Relaxed structures: F-43m ZnTe(110) on P21/m HfS3(001)

2 cells of ZnTe(110) on 3 of HfS3(001), with [001] along [1-10]; the film is strained by +2.6% and +2.2% in the plane and −1.4% along its normal. The learned potential PET-MAD placed the film on the substrate, for up to three pairs of terminations. DFT then relaxed up to 6 Å on each side of the interface, with the rest of the substrate held and the rest of the film rigid, and the same atoms of each slab alone.

The interface (18 Hf, 54 S, 18 Te and 18 Zn atoms), relaxed in r2SCAN+rVV10:
108
Lattice="3.5909 5.0957 0 -7.1818 5.0957 0 0 0 57.6" pbc="T T F"
S -6.282 4.937 6.744
S -2.692 4.937 6.744
S 0.899 4.937 6.744
S -2.698 1.917 6.753
S 0.893 1.917 6.753
S -2.698 7.012 6.753
Hf -0.899 0.877 8.302
Hf -4.49 5.973 8.302
Hf -0.899 5.973 8.302
S -4.49 3.425 9.203
S -0.899 3.425 9.203
S -4.49 8.521 9.203
S -6.285 5.97 10.151
S -2.694 5.97 10.151
S 0.897 5.97 10.151
Hf -2.693 3.424 11.048
Hf 0.898 3.423 11.048
Hf -2.693 8.519 11.048
S -0.898 2.38 12.593
S -4.489 4.452 12.609
S -0.898 4.452 12.609
S 2.693 4.452 12.609
S -4.489 7.475 12.593
S -0.898 7.475 12.593
S -2.693 3.098 15.666
S 0.898 3.098 15.666
S -6.284 6.12 15.651
S -2.693 6.12 15.651
S 0.898 6.12 15.651
S -2.693 8.193 15.666
Hf -0.898 2.054 17.212
Hf -4.489 7.149 17.212
Hf -0.898 7.149 17.212
S -4.489 4.603 18.113
S -0.898 4.603 18.113
S 2.693 4.603 18.113
S -2.693 2.053 19.065
S 0.898 2.053 19.065
S -2.693 7.149 19.065
Hf -6.284 4.602 19.966
Hf -2.693 4.602 19.966
Hf 0.898 4.602 19.966
S -4.489 3.558 21.512
S -0.898 3.558 21.512
S -4.489 5.631 21.527
S -0.898 5.631 21.527
S 2.693 5.631 21.527
S -4.489 8.654 21.512
S -2.693 2.203 24.57
S 0.898 2.203 24.57
S -2.693 4.276 24.585
S 0.898 4.276 24.585
S -2.693 7.299 24.57
S -2.693 9.372 24.585
Hf -4.489 3.232 26.13
Hf -0.898 3.232 26.13
Hf -4.489 8.328 26.13
S -0.896 0.686 27.032
S -4.486 5.782 27.033
S -0.898 5.78 27.032
S -2.691 3.234 27.985
S 0.898 3.233 27.986
S -2.694 8.328 27.986
Hf -6.28 5.777 28.887
Hf -2.691 5.785 28.891
Hf 0.897 5.784 28.886
S -0.887 1.725 30.437
S -4.475 4.733 30.435
S 2.686 4.742 30.431
S -0.897 6.829 30.431
S -0.897 4.751 30.457
S -4.494 6.814 30.461
Te -2.63 8.783 33.634
Te 0.963 6.242 33.675
Zn -0.129 0.852 34.313
Zn -3.73 3.41 34.309
Zn 0.118 5.048 35.847
Zn -3.466 7.607 35.831
Te 1.041 2.531 35.905
Te -2.555 5.084 35.904
Zn 0.115 1.209 38.027
Zn -3.478 3.759 38.026
Te 1.027 6.333 38.007
Te -2.565 8.879 38.002
Te 1.033 2.518 40.132
Zn 0.118 5.038 40.132
Te -2.558 5.066 40.132
Zn -3.473 7.586 40.132
Zn 0.118 1.216 42.253
Zn -3.473 3.764 42.253
Te 1.033 6.34 42.253
Te -2.558 8.888 42.253
Te 1.033 2.518 44.374
Zn 0.118 5.038 44.374
Te -2.558 5.066 44.374
Zn -3.473 7.586 44.374
Zn 0.108 1.208 46.47
Zn -3.483 3.756 46.47
Te 1.022 6.331 46.503
Te -2.569 8.879 46.503
Te 1.026 2.525 48.596
Te -2.565 5.073 48.596
Zn 0.111 5.044 48.666
Zn -3.48 7.591 48.666
Zn -0.162 0.835 50.171
Zn -3.753 3.383 50.171
Te 0.939 6.224 50.87
Te -2.652 8.771 50.87

The strained slab of F-43m ZnTe(110) alone (18 Te and 18 Zn atoms), relaxed in r2SCAN+rVV10:
36
Lattice="3.5909 5.0957 0 -7.1818 5.0957 0 0 0 30.24" pbc="T T F"
Te 0.954 6.234 6.505
Te -2.637 8.781 6.503
Zn -0.148 0.842 7.203
Zn -3.739 3.391 7.202
Zn 0.126 5.05 8.708
Zn -3.465 7.599 8.707
Te 1.042 2.532 8.781
Te -2.549 5.081 8.78
Zn 0.122 1.215 10.904
Zn -3.469 3.763 10.904
Te 1.035 6.338 10.871
Te -2.556 8.886 10.871
Te 1.048 2.526 12.999
Zn 0.133 5.046 12.999
Te -2.543 5.074 12.999
Zn -3.458 7.594 12.999
Zn 0.133 1.224 15.12
Zn -3.458 3.772 15.12
Te 1.048 6.348 15.12
Te -2.543 8.896 15.12
Te 1.048 2.526 17.241
Zn 0.133 5.046 17.241
Te -2.543 5.074 17.241
Zn -3.458 7.594 17.241
Zn 0.123 1.216 19.337
Zn -3.468 3.764 19.337
Te 1.036 6.339 19.37
Te -2.555 8.887 19.37
Te 1.041 2.533 21.462
Te -2.55 5.081 21.462
Zn 0.126 5.052 21.533
Zn -3.465 7.6 21.533
Zn -0.147 0.843 23.038
Zn -3.738 3.391 23.038
Te 0.954 6.232 23.737
Te -2.637 8.78 23.737
